Relaxed structures from a DFT study of the etch step (*Si)2(*SiF)Si• + CH2F2(g) → (*Si)2(*SiF)SiF + CH2F(g) (the dangling bond taking F from CH2F2) on Si(100)-(2×1), with one F on each dimer atom

They can include metastable forms, forms that only their symmetry keeps from distorting, and reference structures, such as a clean host or a free molecule. Many lattices were held, and may come from another functional. Learned potentials proposed many of the starting structures, and made any amorphous part.

A slab (1 C, 9 F, 18 H and 56 Si atoms, net moment 1 μB), relaxed in r2SCAN+rVV10 with the first 32 atoms held:
84
Lattice="10.8715 0 0 0 10.8715 0 0 0 27.5" pbc="T T F"
H 0.806 0.806 6.004
H 6.24 0.804 6
H 1.912 1.912 6.004
H 7.35 1.914 6
H 3.523 3.523 6.004
H 8.957 3.522 6
H 4.63 4.63 6.004
H 10.068 4.632 6
H 0.804 6.24 6
H 6.241 6.241 6.004
H 1.914 7.35 6
H 7.348 7.348 6.004
H 3.522 8.957 6
H 8.959 8.959 6.004
H 4.632 10.068 6
H 10.066 10.066 6.004
Si 0 0 6.927
Si 5.436 0 6.927
Si 2.718 2.718 6.927
Si 8.154 2.718 6.927
Si 0 5.436 6.927
Si 5.436 5.436 6.927
Si 2.718 8.154 6.927
Si 8.154 8.154 6.927
Si 4.077 1.359 8.286
Si 9.513 1.359 8.286
Si 1.359 4.077 8.286
Si 6.795 4.077 8.286
Si 4.077 6.795 8.286
Si 9.513 6.795 8.286
Si 1.359 9.513 8.286
Si 6.795 9.513 8.286
Si 8.131 0.022 9.641
Si 5.448 2.705 9.644
Si 10.853 2.735 9.638
Si 8.177 5.416 9.637
Si 2.699 5.456 9.644
Si 0.02 8.134 9.642
Si 5.419 8.171 9.641
Si 2.74 10.845 9.638
Si 1.359 1.352 10.917
Si 4.072 4.082 10.94
Si 6.798 6.791 10.922
Si 9.511 9.513 10.925
Si 6.788 1.362 11.062
Si 9.516 4.078 11.062
Si 1.362 6.799 11.07
Si 4.072 9.503 11.067
Si 2.704 2.718 12.249
Si 8.15 8.155 12.246
Si 0.002 10.869 12.245
Si 5.432 5.449 12.259
Si 5.425 -0.001 12.45
Si 8.148 2.726 12.447
Si 0.003 5.44 12.457
Si 2.716 8.153 12.476
Si 9.56 1.307 13.7
Si 4.009 1.415 13.711
Si 1.415 4.028 13.724
Si 6.736 4.139 13.715
Si 4.13 6.737 13.745
Si 9.456 6.856 13.718
Si 6.841 9.457 13.711
Si 1.299 9.576 13.732
Si 2.199 0.526 14.917
Si 0.483 2.225 14.908
Si 4.931 3.216 14.907
Si 3.238 4.911 14.9
Si 7.652 5.941 14.917
Si 5.942 7.653 14.927
Si 10.352 8.673 14.914
Si 8.642 10.379 14.901
F 2.722 8.274 16.128
F 2.578 0.2 16.45
F 0.086 2.594 16.42
F 5.35 2.786 16.396
F 8.05 5.558 16.425
F 10.698 8.313 16.446
F 8.255 10.767 16.411
F 5.603 8.049 16.451
C 2.713 8.347 17.512
H 3.65 8.807 17.826
H 1.815 8.888 17.812
F 2.653 7.074 17.973

A slab (1 C, 9 F, 18 H and 56 Si atoms, net moment 1 μB), relaxed in r2SCAN+rVV10 with the first 32 atoms held:
84
Lattice="10.8715 0 0 0 10.8715 0 0 0 27.5" pbc="T T F"
H 0.806 0.806 6.004
H 6.24 0.804 6
H 1.912 1.912 6.004
H 7.35 1.914 6
H 3.523 3.523 6.004
H 8.957 3.522 6
H 4.63 4.63 6.004
H 10.068 4.632 6
H 0.804 6.24 6
H 6.241 6.241 6.004
H 1.914 7.35 6
H 7.348 7.348 6.004
H 3.522 8.957 6
H 8.959 8.959 6.004
H 4.632 10.068 6
H 10.066 10.066 6.004
Si 0 0 6.927
Si 5.436 0 6.927
Si 2.718 2.718 6.927
Si 8.154 2.718 6.927
Si 0 5.436 6.927
Si 5.436 5.436 6.927
Si 2.718 8.154 6.927
Si 8.154 8.154 6.927
Si 4.077 1.359 8.286
Si 9.513 1.359 8.286
Si 1.359 4.077 8.286
Si 6.795 4.077 8.286
Si 4.077 6.795 8.286
Si 9.513 6.795 8.286
Si 1.359 9.513 8.286
Si 6.795 9.513 8.286
Si 8.135 0.019 9.641
Si 5.454 2.7 9.641
Si 10.854 2.735 9.64
Si 8.174 5.416 9.64
Si 2.699 5.456 9.641
Si 0.022 8.133 9.642
Si 5.416 8.172 9.641
Si 2.738 10.849 9.64
Si 1.36 1.354 10.927
Si 4.075 4.078 10.928
Si 6.793 6.792 10.926
Si 9.515 9.513 10.927
Si 6.793 1.358 11.064
Si 9.514 4.076 11.062
Si 1.365 6.799 11.069
Si 4.073 9.507 11.067
Si 2.715 2.719 12.25
Si 8.153 8.153 12.246
Si 5.43 5.441 12.257
Si 0.006 10.865 12.258
Si 0.005 5.435 12.449
Si 8.154 2.718 12.45
Si 2.72 8.155 12.474
Si 5.431 10.869 12.452
Si 9.568 1.305 13.715
Si 4.019 1.414 13.715
Si 1.417 4.025 13.72
Si 6.739 4.129 13.714
Si 4.135 6.741 13.742
Si 9.461 6.85 13.709
Si 6.849 9.456 13.715
Si 1.306 9.57 13.744
Si 2.212 0.521 14.927
Si 0.498 2.223 14.917
Si 4.935 3.216 14.917
Si 3.226 4.926 14.93
Si 7.661 5.931 14.908
Si 5.958 7.644 14.922
Si 10.358 8.658 14.919
Si 8.652 10.371 14.913
F 2.73 8.149 16.15
F 2.601 0.199 16.45
F 0.109 2.606 16.426
F 5.326 2.823 16.423
F 8.055 5.546 16.417
F 10.687 8.267 16.443
F 8.259 10.751 16.423
F 2.84 5.268 16.451
F 5.635 8.024 16.451
C 2.723 8.189 17.511
H 1.773 7.926 17.952
H 3.702 8.103 17.958

A slab (1 C, 9 F, 18 H and 56 Si atoms, net moment 1 μB), relaxed in r2SCAN+rVV10 with the first 32 atoms held:
84
Lattice="10.8715 0 0 0 10.8715 0 0 0 27.5" pbc="T T F"
H 0.806 0.806 6.004
H 6.24 0.804 6
H 1.912 1.912 6.004
H 7.35 1.914 6
H 3.523 3.523 6.004
H 8.957 3.522 6
H 4.63 4.63 6.004
H 10.068 4.632 6
H 0.804 6.24 6
H 6.241 6.241 6.004
H 1.914 7.35 6
H 7.348 7.348 6.004
H 3.522 8.957 6
H 8.959 8.959 6.004
H 4.632 10.068 6
H 10.066 10.066 6.004
Si 0 0 6.927
Si 5.436 0 6.927
Si 2.718 2.718 6.927
Si 8.154 2.718 6.927
Si 0 5.436 6.927
Si 5.436 5.436 6.927
Si 2.718 8.154 6.927
Si 8.154 8.154 6.927
Si 4.077 1.359 8.286
Si 9.513 1.359 8.286
Si 1.359 4.077 8.286
Si 6.795 4.077 8.286
Si 4.077 6.795 8.286
Si 9.513 6.795 8.286
Si 1.359 9.513 8.286
Si 6.795 9.513 8.286
Si 8.131 0.021 9.641
Si 5.45 2.702 9.643
Si 10.853 2.736 9.639
Si 8.178 5.414 9.638
Si 2.699 5.455 9.643
Si 0.02 8.134 9.641
Si 5.417 8.173 9.64
Si 2.739 10.847 9.639
Si 1.358 1.353 10.92
Si 4.074 4.079 10.936
Si 6.8 6.794 10.919
Si 9.511 9.514 10.924
Si 6.79 1.361 11.065
Si 9.516 4.076 11.066
Si 1.363 6.799 11.067
Si 4.074 9.507 11.069
Si 10.87 0 12.248
Si 5.437 5.446 12.25
Si 8.153 8.155 12.246
Si 2.708 2.714 12.252
Si 5.428 0.001 12.455
Si 8.149 2.722 12.453
Si 0.005 5.44 12.455
Si 2.717 8.153 12.471
Si 9.562 1.307 13.713
Si 4.01 1.413 13.722
Si 1.415 4.025 13.722
Si 6.737 4.139 13.715
Si 4.136 6.736 13.731
Si 9.458 6.852 13.716
Si 6.846 9.457 13.714
Si 1.297 9.574 13.727
Si 2.197 0.516 14.923
Si 0.489 2.225 14.918
Si 4.929 3.223 14.911
Si 3.238 4.914 14.886
Si 7.655 5.938 14.917
Si 5.947 7.648 14.92
Si 10.356 8.665 14.914
Si 8.648 10.374 14.912
F 2.743 8.238 16.052
F 0.103 2.604 16.43
F 5.339 2.81 16.408
F 8.046 5.553 16.427
F 5.61 8.038 16.446
F 10.711 8.287 16.44
F 8.262 10.758 16.424
F 2.562 0.165 16.454
C 2.793 8.208 17.435
F 2.954 6.909 17.794
H 1.837 8.573 17.81
H 3.663 8.783 17.751

A slab (1 C, 9 F, 18 H and 56 Si atoms, net moment 1 μB), relaxed in r2SCAN+rVV10 with the first 32 atoms held:
84
Lattice="10.8715 0 0 0 10.8715 0 0 0 27.5" pbc="T T F"
H 0.806 0.806 6.004
H 6.24 0.804 6
H 1.912 1.912 6.004
H 7.35 1.914 6
H 3.523 3.523 6.004
H 8.957 3.522 6
H 4.63 4.63 6.004
H 10.068 4.632 6
H 0.804 6.24 6
H 6.241 6.241 6.004
H 1.914 7.35 6
H 7.348 7.348 6.004
H 3.522 8.957 6
H 8.959 8.959 6.004
H 4.632 10.068 6
H 10.066 10.066 6.004
Si 0 0 6.927
Si 5.436 0 6.927
Si 2.718 2.718 6.927
Si 8.154 2.718 6.927
Si 0 5.436 6.927
Si 5.436 5.436 6.927
Si 2.718 8.154 6.927
Si 8.154 8.154 6.927
Si 4.077 1.359 8.286
Si 9.513 1.359 8.286
Si 1.359 4.077 8.286
Si 6.795 4.077 8.286
Si 4.077 6.795 8.286
Si 9.513 6.795 8.286
Si 1.359 9.513 8.286
Si 6.795 9.513 8.286
Si 8.133 0.021 9.641
Si 5.45 2.704 9.643
Si 10.854 2.735 9.641
Si 8.178 5.415 9.637
Si 2.698 5.456 9.643
Si 0.021 8.134 9.642
Si 5.415 8.174 9.64
Si 2.737 10.848 9.639
Si 1.357 1.35 10.925
Si 4.072 4.081 10.938
Si 6.798 6.794 10.916
Si 9.515 9.515 10.926
Si 6.791 1.362 11.063
Si 9.516 4.077 11.065
Si 1.363 6.799 11.069
Si 4.07 9.507 11.068
Si 8.152 8.153 12.24
Si 2.707 2.716 12.253
Si 5.436 5.449 12.252
Si 0.004 10.866 12.26
Si 5.425 0.003 12.448
Si 8.152 2.723 12.452
Si 0.003 5.439 12.456
Si 2.712 8.155 12.475
Si 9.566 1.309 13.715
Si 4.01 1.412 13.719
Si 1.412 4.023 13.725
Si 6.738 4.139 13.713
Si 4.135 6.743 13.732
Si 9.455 6.855 13.713
Si 6.846 9.462 13.702
Si 1.295 9.565 13.75
Si 2.206 0.509 14.931
Si 0.494 2.221 14.926
Si 4.931 3.22 14.907
Si 3.243 4.913 14.876
Si 7.654 5.94 14.914
Si 5.953 7.656 14.911
Si 10.339 8.664 14.929
Si 8.641 10.38 14.907
F 2.695 8.073 16.278
F 0.106 2.606 16.436
F 5.335 2.817 16.407
F 8.034 5.557 16.426
F 5.62 8.052 16.438
F 8.239 10.765 16.412
F 2.602 0.159 16.451
F 10.634 8.284 16.456
C 2.993 8.086 17.632
H 3.682 7.262 17.828
H 3.394 9.072 17.873
F 1.843 7.881 18.309

A slab (1 C, 9 F, 18 H and 56 Si atoms, net moment 1 μB), relaxed in r2SCAN+rVV10 with the first 32 atoms held:
84
Lattice="10.8715 0 0 0 10.8715 0 0 0 27.5" pbc="T T F"
H 0.806 0.806 6.004
H 6.24 0.804 6
H 1.912 1.912 6.004
H 7.35 1.914 6
H 3.523 3.523 6.004
H 8.957 3.522 6
H 4.63 4.63 6.004
H 10.068 4.632 6
H 0.804 6.24 6
H 6.241 6.241 6.004
H 1.914 7.35 6
H 7.348 7.348 6.004
H 3.522 8.957 6
H 8.959 8.959 6.004
H 4.632 10.068 6
H 10.066 10.066 6.004
Si 0 0 6.927
Si 5.436 0 6.927
Si 2.718 2.718 6.927
Si 8.154 2.718 6.927
Si 0 5.436 6.927
Si 5.436 5.436 6.927
Si 2.718 8.154 6.927
Si 8.154 8.154 6.927
Si 4.077 1.359 8.286
Si 9.513 1.359 8.286
Si 1.359 4.077 8.286
Si 6.795 4.077 8.286
Si 4.077 6.795 8.286
Si 9.513 6.795 8.286
Si 1.359 9.513 8.286
Si 6.795 9.513 8.286
Si 8.132 0.022 9.641
Si 5.45 2.703 9.644
Si 10.853 2.737 9.641
Si 8.179 5.414 9.639
Si 2.698 5.455 9.644
Si 0.019 8.133 9.642
Si 5.418 8.172 9.64
Si 2.739 10.848 9.638
Si 1.36 1.355 10.92
Si 4.072 4.078 10.937
Si 6.802 6.796 10.921
Si 9.509 9.512 10.926
Si 6.792 1.364 11.066
Si 9.518 4.08 11.069
Si 1.354 6.791 11.069
Si 4.077 9.509 11.066
Si 10.869 0.001 12.245
Si 5.439 5.444 12.249
Si 2.704 2.718 12.256
Si 8.153 8.153 12.254
Si 5.43 0.004 12.453
Si 8.153 2.726 12.454
Si 0 5.438 12.473
Si 2.713 8.15 12.456
Si 9.568 1.308 13.712
Si 4.013 1.415 13.718
Si 1.412 4.02 13.739
Si 6.741 4.144 13.719
Si 4.13 6.739 13.721
Si 9.453 6.856 13.733
Si 6.845 9.462 13.716
Si 1.3 9.57 13.716
Si 2.212 0.499 14.921
Si 0.5 2.206 14.926
Si 4.934 3.224 14.911
Si 3.241 4.914 14.882
Si 7.64 5.952 14.925
Si 5.93 7.66 14.92
Si 10.36 8.672 14.916
Si 8.65 10.379 14.911
F 10.818 5.419 16.117
F 2.594 0.108 16.431
F 5.351 2.813 16.405
F 5.55 8.042 16.434
F 10.738 8.325 16.443
F 8.266 10.767 16.422
F 0.102 2.54 16.45
F 7.992 5.579 16.454
C 10.842 5.351 17.5
H 10.193 4.531 17.806
F 1.25 5.074 17.858
H 10.562 6.332 17.884

A slab (1 C, 9 F, 18 H and 56 Si atoms, net moment 1 μB), relaxed in r2SCAN+rVV10 with the first 32 atoms held:
84
Lattice="10.8715 0 0 0 10.8715 0 0 0 27.5" pbc="T T F"
H 0.806 0.806 6.004
H 6.24 0.804 6
H 1.912 1.912 6.004
H 7.35 1.914 6
H 3.523 3.523 6.004
H 8.957 3.522 6
H 4.63 4.63 6.004
H 10.068 4.632 6
H 0.804 6.24 6
H 6.241 6.241 6.004
H 1.914 7.35 6
H 7.348 7.348 6.004
H 3.522 8.957 6
H 8.959 8.959 6.004
H 4.632 10.068 6
H 10.066 10.066 6.004
Si 0 0 6.927
Si 5.436 0 6.927
Si 2.718 2.718 6.927
Si 8.154 2.718 6.927
Si 0 5.436 6.927
Si 5.436 5.436 6.927
Si 2.718 8.154 6.927
Si 8.154 8.154 6.927
Si 4.077 1.359 8.286
Si 9.513 1.359 8.286
Si 1.359 4.077 8.286
Si 6.795 4.077 8.286
Si 4.077 6.795 8.286
Si 9.513 6.795 8.286
Si 1.359 9.513 8.286
Si 6.795 9.513 8.286
Si 8.131 0.022 9.641
Si 5.45 2.703 9.644
Si 10.853 2.736 9.64
Si 8.178 5.415 9.638
Si 2.698 5.456 9.643
Si 0.02 8.134 9.642
Si 5.417 8.173 9.641
Si 2.739 10.847 9.639
Si 1.358 1.353 10.92
Si 4.073 4.079 10.937
Si 6.8 6.794 10.919
Si 9.511 9.514 10.925
Si 6.79 1.361 11.065
Si 9.517 4.077 11.067
Si 1.363 6.799 11.068
Si 4.074 9.507 11.069
Si -0.001 0 12.249
Si 8.152 8.155 12.247
Si 2.707 2.715 12.253
Si 5.437 5.447 12.251
Si 5.428 0.001 12.456
Si 8.15 2.723 12.453
Si 0.005 5.44 12.458
Si 2.717 8.153 12.471
Si 9.564 1.307 13.712
Si 4.01 1.414 13.723
Si 1.415 4.025 13.727
Si 6.737 4.139 13.716
Si 4.136 6.737 13.732
Si 9.457 6.853 13.717
Si 6.845 9.458 13.715
Si 1.298 9.574 13.728
Si 2.2 0.514 14.925
Si 0.49 2.222 14.921
Si 4.93 3.222 14.913
Si 3.241 4.915 14.887
Si 7.655 5.938 14.918
Si 5.947 7.649 14.922
Si 10.355 8.666 14.913
Si 8.648 10.375 14.911
F 2.74 8.217 16.068
F 0.1 2.598 16.433
F 5.343 2.804 16.406
F 8.049 5.552 16.426
F 5.607 8.038 16.448
F 10.708 8.289 16.44
F 8.261 10.76 16.421
F 2.57 0.158 16.454
C 2.773 8.179 17.452
F 2.918 6.877 17.808
H 1.814 8.55 17.816
H 3.643 8.745 17.782
